Relaxed surfaces of NiGe2O6 (Pnma)

Miller indices refer to the conventional cell with roughly a = 26.6 Å, b = 2.9 Å, c = 4.4 Å. A slab's termination, or an adsorbate's site, needn't be the most stable one. Unless it was free, the lattice is the bulk crystal's, which may come from another functional.

A (001) slab (24 Ge, 12 Ni and 72 O atoms), relaxed in r2SCAN:
108
Lattice="2.8532 0 0 0 26.5707 0 0 0 27.0768" pbc="T T F"
O 2.14 3.925 6.833
O 2.14 8.39 6.817
O 2.14 13.048 7.082
O 0.713 19.47 7.282
O 0.713 23.913 7.298
O 0.713 15.272 7.47
Ge 0.713 3.41 7.825
Ge 0.713 7.867 7.795
Ni 0.713 12.145 7.881
Ni 2.14 14.487 8.286
Ge 2.14 18.936 8.255
Ge 2.14 23.39 8.271
O 2.14 2.331 8.538
O 2.14 11.152 8.479
O 2.14 6.793 8.57
O 0.713 17.875 9.037
O 0.713 22.309 9.048
O 0.713 13.513 9.063
O 0.713 0.214 9.246
O 0.713 4.658 9.166
O 0.713 9.095 9.169
O 2.14 20.163 9.634
O 2.14 24.603 9.643
O 2.14 15.704 9.677
Ni 2.14 1.189 9.981
Ge 2.14 5.573 9.997
Ge 2.14 10.003 10.014
Ge 0.713 16.63 10.429
Ge 0.713 21.075 10.455
Ni 0.713 25.433 10.48
O 0.713 2.068 10.768
O 0.713 6.44 10.832
O 0.713 10.903 10.785
O 2.14 26.378 11.241
O 2.14 17.504 11.294
O 2.14 21.929 11.312
O 2.14 4.231 11.357
O 2.14 8.653 11.352
O 2.14 13.115 11.458
O 0.713 19.717 11.822
O 0.713 24.152 11.843
O 0.713 15.338 11.872
Ge 0.713 3.342 12.195
Ge 0.713 7.78 12.213
Ni 0.713 12.152 12.206
Ni 2.14 14.494 12.681
Ge 2.14 18.834 12.655
Ge 2.14 23.284 12.663
O 2.14 2.462 13.005
O 2.14 6.915 13.047
O 2.14 11.295 13.01
O 0.713 13.521 13.429
O 0.713 17.982 13.521
O 0.713 22.413 13.515
O 0.713 0.236 13.648
O 0.713 4.697 13.555
O 0.713 9.127 13.562
O 2.14 20.2 14.03
O 2.14 15.747 14.072
O 2.14 24.581 14.067
Ni 2.14 1.209 14.396
Ge 2.14 5.549 14.422
Ge 2.14 9.999 14.414
Ge 0.713 16.627 14.882
Ge 0.713 21.065 14.864
Ni 0.713 25.437 14.87
O 0.713 2.052 15.205
O 0.713 10.866 15.233
O 0.713 6.431 15.254
O 2.14 26.4 15.619
O 2.14 17.516 15.72
O 2.14 21.938 15.725
O 2.14 4.219 15.783
O 2.14 8.644 15.765
O 2.14 13.093 15.835
O 0.713 19.725 16.245
O 0.713 15.353 16.309
O 0.713 24.188 16.292
Ge 0.713 3.344 16.648
Ge 0.713 7.789 16.621
Ni 0.713 12.148 16.597
Ni 2.14 14.475 17.095
Ge 2.14 18.858 17.08
Ge 2.14 23.288 17.063
O 2.14 2.419 17.4
O 2.14 6.878 17.443
O 2.14 11.318 17.434
O 0.713 13.5 17.831
O 0.713 17.944 17.911
O 0.713 22.381 17.908
O 0.713 0.228 18.014
O 0.713 4.59 18.04
O 0.713 9.024 18.029
O 2.14 15.616 18.538
O 2.14 20.078 18.506
O 2.14 24.437 18.598
Ni 2.14 1.202 18.79
Ge 2.14 5.651 18.821
Ge 2.14 10.105 18.806
Ni 0.713 25.43 19.196
Ge 0.713 16.696 19.252
Ge 0.713 21.152 19.282
O 0.713 1.986 19.607
O 0.713 6.184 19.795
O 0.713 10.628 19.779
O 2.14 26.333 19.995
O 2.14 17.21 20.244
O 2.14 21.675 20.26

A (001) slab (24 Ge, 12 Ni and 72 O atoms), relaxed in r2SCAN:
108
Lattice="2.8532 0 0 0 26.5707 0 0 0 31.487" pbc="T T F"
O 2.14 8.262 6.735
O 2.14 3.929 6.856
Ge 0.713 7.795 7.734
Ge 0.713 3.361 7.831
O 2.14 2.31 8.556
O 2.14 6.834 8.634
O 0.713 9.221 8.978
O 0.713 4.661 9.165
O 0.713 0.169 9.253
O 2.14 24.552 9.646
Ni 2.14 1.126 10.006
Ge 2.14 5.522 10.016
Ge 2.14 9.872 10.069
Ni 0.713 25.358 10.445
O 0.713 10.939 10.553
O 0.713 2.035 10.784
O 0.713 6.417 10.852
O 2.14 26.321 11.248
O 2.14 8.589 11.314
O 2.14 4.212 11.378
O 2.14 13.123 11.36
O 0.713 19.57 11.708
O 0.713 15.298 11.828
O 0.713 24 11.8
Ni 0.713 12.159 12.095
Ge 0.713 3.274 12.183
Ge 0.713 7.692 12.249
Ni 2.14 14.48 12.619
Ge 2.14 18.994 12.659
O 2.14 11.192 12.81
Ge 2.14 23.437 12.833
O 2.14 2.449 13.036
O 2.14 6.876 13.058
O 0.713 13.458 13.358
O 0.713 17.923 13.413
O 0.713 9.089 13.513
O 0.713 22.362 13.466
O 0.713 4.668 13.578
O 0.713 0.253 13.741
O 2.14 15.706 14.024
O 2.14 20.229 14.056
O 2.14 24.627 14.161
Ge 2.14 10.047 14.309
Ni 2.14 1.241 14.463
Ge 2.14 5.476 14.457
Ge 0.713 16.616 14.763
Ge 0.713 21.084 14.933
Ni 0.713 25.495 14.995
O 0.713 10.912 15.115
O 0.713 2.109 15.241
O 0.713 6.431 15.244
O 2.14 17.518 15.636
O 2.14 8.694 15.741
O 2.14 21.979 15.746
O 2.14 26.466 15.725
O 2.14 13.18 15.762
O 2.14 4.233 15.851
O 0.713 15.394 16.246
O 0.713 19.717 16.243
O 0.713 24.198 16.372
Ni 0.713 12.209 16.492
Ge 0.713 7.798 16.554
Ge 0.713 3.331 16.723
Ni 2.14 14.526 17.024
Ge 2.14 18.762 17.03
Ge 2.14 23.332 17.178
O 2.14 11.341 17.326
O 2.14 6.944 17.431
O 2.14 2.42 17.463
O 0.713 13.538 17.746
O 0.713 17.954 17.909
O 0.713 9.077 18.021
O 0.713 22.374 17.974
O 0.713 0.173 18.129
O 0.713 4.637 18.074
O 2.14 20.161 18.429
O 2.14 15.735 18.451
Ge 2.14 10.152 18.654
O 2.14 24.478 18.677
Ge 2.14 5.709 18.828
Ni 2.14 1.195 18.868
Ge 0.713 20.977 19.238
Ge 0.713 16.559 19.304
Ni 0.713 25.444 19.392
O 0.713 2.013 19.659
O 0.713 10.714 19.687
O 0.713 6.285 19.779
O 2.14 17.497 20.109
O 2.14 26.409 20.127
O 2.14 13.036 20.239
O 2.14 21.874 20.173
O 0.713 19.703 20.635
O 0.713 15.321 20.703
O 0.713 24.224 20.934
Ni 0.713 12.073 21.042
Ge 2.14 23.158 21.418
Ni 2.14 14.411 21.481
Ge 2.14 18.808 21.471
O 2.14 11.267 21.841
O 0.713 13.454 22.234
O 0.713 17.946 22.322
O 0.713 22.506 22.509
O 2.14 15.595 22.931
O 2.14 20.119 22.853
Ge 0.713 16.646 23.656
Ge 0.713 21.08 23.753
O 2.14 17.214 24.631
O 2.14 21.548 24.752

A (100) slab (8 Ge, 4 Ni and 24 O atoms), relaxed in r2SCAN with the first 24 atoms held:
36
Lattice="2.8532 0 0 0 4.4102 0 0 0 40.0429" pbc="T T F"
O 2.14 1.174 11.415
Ge 0.713 2.031 12.273
O 2.14 2.876 13.122
O 0.713 0.678 13.62
Ni 2.14 4.221 14.415
O 0.713 3.431 15.345
O 2.14 0.979 15.838
Ni 0.713 0.189 16.768
O 2.14 3.732 17.562
O 0.713 1.534 18.061
Ge 2.14 2.379 18.909
O 0.713 3.237 19.768
O 2.14 1.036 20.275
Ge 0.713 0.178 21.127
O 2.14 3.723 21.978
O 0.713 1.518 22.49
Ge 2.14 2.383 23.341
O 0.713 3.241 24.192
O 2.14 1.032 24.7
Ge 0.713 0.174 25.559
O 2.14 3.739 26.407
O 0.713 1.527 26.906
Ni 2.14 2.394 27.7
O 0.713 3.185 28.63
O 2.14 1.42 6.875
Ge 0.713 1.949 7.847
O 2.14 3.03 8.618
O 0.713 0.748 9.237
Ge 2.14 4.23 10.05
O 0.713 3.375 10.897
O 2.14 1.232 29.154
Ni 0.713 2.033 30.075
O 2.14 2.935 30.836
O 0.713 0.818 31.467
Ge 2.14 4.151 32.196
O 0.713 3.637 33.185

A (601) slab (32 Ge, 16 Ni and 96 O atoms), relaxed in r2SCAN with the first 84 atoms held:
144
Lattice="2.8532 0 0 0 37.4993 0 0 0 28.9042" pbc="T T F"
Ni 2.14 19.372 11.267
O 0.713 20.547 11.32
Ge 0.713 22.456 11.328
O 0.713 24.372 11.317
Ge 2.14 25.581 11.324
O 0.713 26.795 11.336
Ge 0.713 28.706 11.324
O 0.713 30.623 11.322
Ge 2.14 31.836 11.324
O 0.713 33.034 11.324
O 0.713 18.156 11.363
Ni 0.713 34.899 11.365
O 0.713 2.397 11.922
O 0.713 8.631 11.924
O 0.713 14.893 11.935
O 2.14 22.452 12.526
O 2.14 28.714 12.537
O 2.14 34.948 12.539
Ni 2.14 2.446 13.097
O 2.14 4.311 13.137
Ge 0.713 5.509 13.138
O 2.14 6.722 13.14
Ge 2.14 8.638 13.138
O 2.14 10.55 13.125
Ge 0.713 11.763 13.138
O 2.14 12.972 13.145
Ge 2.14 14.888 13.133
O 2.14 16.797 13.141
O 2.14 19.189 13.099
Ni 0.713 17.972 13.195
O 2.14 25.572 13.24
O 2.14 31.816 13.24
O 2.14 0.613 13.273
O 0.713 2.344 14.313
O 0.713 8.64 14.347
O 0.713 14.885 14.346
Ni 2.14 22.484 14.392
O 0.713 23.659 14.445
O 0.713 27.484 14.441
Ge 2.14 28.693 14.448
Ge 0.713 31.818 14.448
O 0.713 33.735 14.447
Ge 2.14 34.948 14.449
O 0.713 36.146 14.449
Ni 0.713 0.512 14.489
O 0.713 21.268 14.488
Ge 0.713 25.568 14.453
O 0.713 29.907 14.461
O 0.713 5.509 15.047
O 0.713 11.743 15.049
O 0.713 18.005 15.06
O 2.14 0.56 15.664
O 2.14 25.564 15.651
O 2.14 31.826 15.662
Ni 2.14 5.558 16.222
O 2.14 22.301 16.224
O 2.14 7.423 16.262
Ge 0.713 8.621 16.263
O 2.14 9.834 16.265
Ge 2.14 11.75 16.263
O 2.14 13.662 16.25
Ge 0.713 14.875 16.263
O 2.14 16.084 16.27
Ge 2.14 18 16.258
O 2.14 19.909 16.266
Ni 0.713 21.084 16.32
O 2.14 3.725 16.398
O 2.14 28.684 16.365
O 2.14 34.928 16.365
O 0.713 5.456 17.438
O 0.713 11.752 17.472
O 0.713 17.997 17.471
Ni 2.14 25.596 17.517
Ge 2.14 0.561 17.574
O 0.713 1.758 17.574
Ni 0.713 3.624 17.614
O 0.713 24.38 17.613
O 0.713 26.771 17.57
Ge 0.713 28.68 17.578
O 0.713 30.597 17.566
Ge 2.14 31.805 17.573
O 0.713 33.019 17.586
Ge 0.713 34.93 17.573
O 0.713 36.847 17.572
O 2.14 19.385 6.975
O 2.14 26.026 7.081
O 0.713 17.399 7.936
O 0.713 23.726 7.938
O 0.713 21.389 7.981
Ge 0.713 19.309 8.069
Ge 0.713 25.63 8.116
Ni 2.14 16.294 8.195
O 0.713 15.084 8.25
Ge 2.14 22.508 8.275
O 0.713 5.475 8.784
O 0.713 11.862 8.82
O 0.713 36.703 8.762
O 2.14 19.379 9.382
O 2.14 25.581 9.415
O 2.14 1.15 9.819
O 2.14 3.477 9.837
O 2.14 9.813 9.831
Ge 2.14 5.496 9.867
O 2.14 7.482 9.851
Ge 2.14 11.832 9.917
Ni 2.14 36.768 9.895
O 2.14 13.748 10.036
O 2.14 16.121 10.007
Ge 0.713 2.325 10.125
Ge 0.713 8.655 10.106
Ni 0.713 14.893 10.096
O 2.14 22.497 10.074
O 2.14 34.941 10.142
O 2.14 28.757 10.17
O 0.713 36.712 11.15
O 0.713 5.503 11.223
O 0.713 11.721 11.249
O 0.713 8.674 18.172
O 0.713 14.837 18.18
O 0.713 21.122 18.196
O 2.14 28.704 18.725
O 2.14 34.947 18.712
O 2.14 3.615 18.791
Ge 0.713 11.673 19.285
Ge 0.713 17.997 19.281
Ni 2.14 8.591 19.372
Ni 0.713 24.2 19.412
O 2.14 25.414 19.364
O 2.14 6.768 19.536
O 2.14 10.498 19.549
Ge 2.14 14.845 19.538
O 2.14 16.829 19.54
Ge 2.14 21.157 19.509
O 2.14 12.823 19.569
O 2.14 19.157 19.557
O 2.14 23.093 19.647
Ge 2.14 3.573 20.635
O 0.713 8.507 20.579
O 0.713 14.83 20.62
O 0.713 21.14 20.608
Ni 0.713 6.669 20.797
O 0.713 2.461 20.885
O 0.713 4.815 20.881
O 2.14 6.725 21.93

A (101) slab (24 Ge, 12 Ni and 72 O atoms), relaxed in r2SCAN with the first 78 atoms held:
108
Lattice="2.8532 0 0 0 26.9342 0 0 0 31.8921" pbc="T T F"
Ni 2.14 2.574 11.216
O 0.713 7.857 11.228
O 2.14 10.121 11.341
Ni 0.713 13.72 11.601
Ni 2.14 16.103 11.589
O 0.713 3.5 11.941
Ni 0.713 0.315 11.975
O 2.14 21.966 11.963
O 2.14 5.756 12.069
Ge 0.713 9.421 12.326
O 0.713 15.315 12.521
O 2.14 1.361 12.602
O 2.14 13.078 12.587
O 2.14 17.599 12.704
Ge 0.713 22.947 12.677
Ge 0.713 5.05 13.056
O 2.14 8.724 13.319
O 0.713 10.984 13.437
Ge 0.713 18.574 13.399
O 2.14 23.927 13.384
O 0.713 26.193 13.513
O 2.14 4.352 14.029
Ge 2.14 11.971 14.142
O 2.14 19.561 14.105
O 0.713 6.618 14.157
O 0.713 21.821 14.222
Ge 2.14 25.495 14.486
O 0.713 12.946 14.837
O 0.713 2.249 14.939
Ge 2.14 7.598 14.864
O 2.14 15.23 15.02
O 0.713 17.467 14.955
Ge 2.14 21.123 15.215
O 0.713 24.788 15.472
O 2.14 0.111 15.6
Ni 2.14 3.296 15.567
O 0.713 8.579 15.578
O 2.14 10.843 15.691
Ni 2.14 16.825 15.94
Ni 0.713 14.442 15.952
O 0.713 20.424 16.201
Ni 0.713 1.037 16.325
O 0.713 4.222 16.292
O 2.14 22.688 16.314
O 2.14 6.478 16.42
Ge 0.713 10.144 16.677
O 2.14 13.8 16.938
O 0.713 16.037 16.872
O 2.14 2.084 16.953
Ge 0.713 23.669 17.028
O 2.14 18.321 17.055
Ge 0.713 5.772 17.406
O 2.14 9.446 17.67
O 2.14 24.649 17.735
O 0.713 11.706 17.788
Ge 0.713 19.296 17.75
O 0.713 26.915 17.863
O 2.14 5.074 18.379
O 0.713 7.34 18.508
Ge 2.14 12.693 18.493
O 2.14 20.283 18.455
O 0.713 22.543 18.573
Ge 2.14 26.217 18.837
Ge 2.14 8.32 19.215
O 0.713 13.668 19.188
O 0.713 2.971 19.29
O 0.713 18.189 19.305
O 2.14 15.952 19.371
Ge 2.14 21.846 19.566
O 0.713 25.511 19.823
Ni 2.14 4.018 19.918
O 0.713 9.301 19.929
O 2.14 0.833 19.951
Ni 0.713 15.164 20.303
Ni 2.14 17.547 20.291
O 0.713 21.146 20.551
Ni 0.713 1.759 20.676
O 2.14 23.41 20.664
O 2.14 9.045 6.85
O 2.14 4.814 7.631
Ge 0.713 8.736 7.912
Ge 0.713 4.403 8.689
O 0.713 10.373 8.905
O 2.14 7.978 8.975
O 2.14 3.542 9.61
O 0.713 5.907 9.8
Ge 2.14 11.175 9.874
O 0.713 12.258 10.29
Ge 2.14 6.846 10.536
O 0.713 1.525 10.584
O 2.14 14.507 10.663
O 0.713 16.758 10.656
O 2.14 26.317 11.295
O 0.713 4.95 20.597
O 2.14 14.509 21.236
O 0.713 16.76 21.229
O 2.14 2.808 21.308
Ge 0.713 24.421 21.356
O 2.14 19.009 21.602
Ge 0.713 20.092 22.018
O 2.14 25.36 22.092
O 0.713 0.791 22.282
O 0.713 23.289 22.917
O 2.14 20.894 22.987
Ge 2.14 26.864 23.203
Ge 2.14 22.531 23.98
O 0.713 26.453 24.261
O 0.713 22.222 25.042
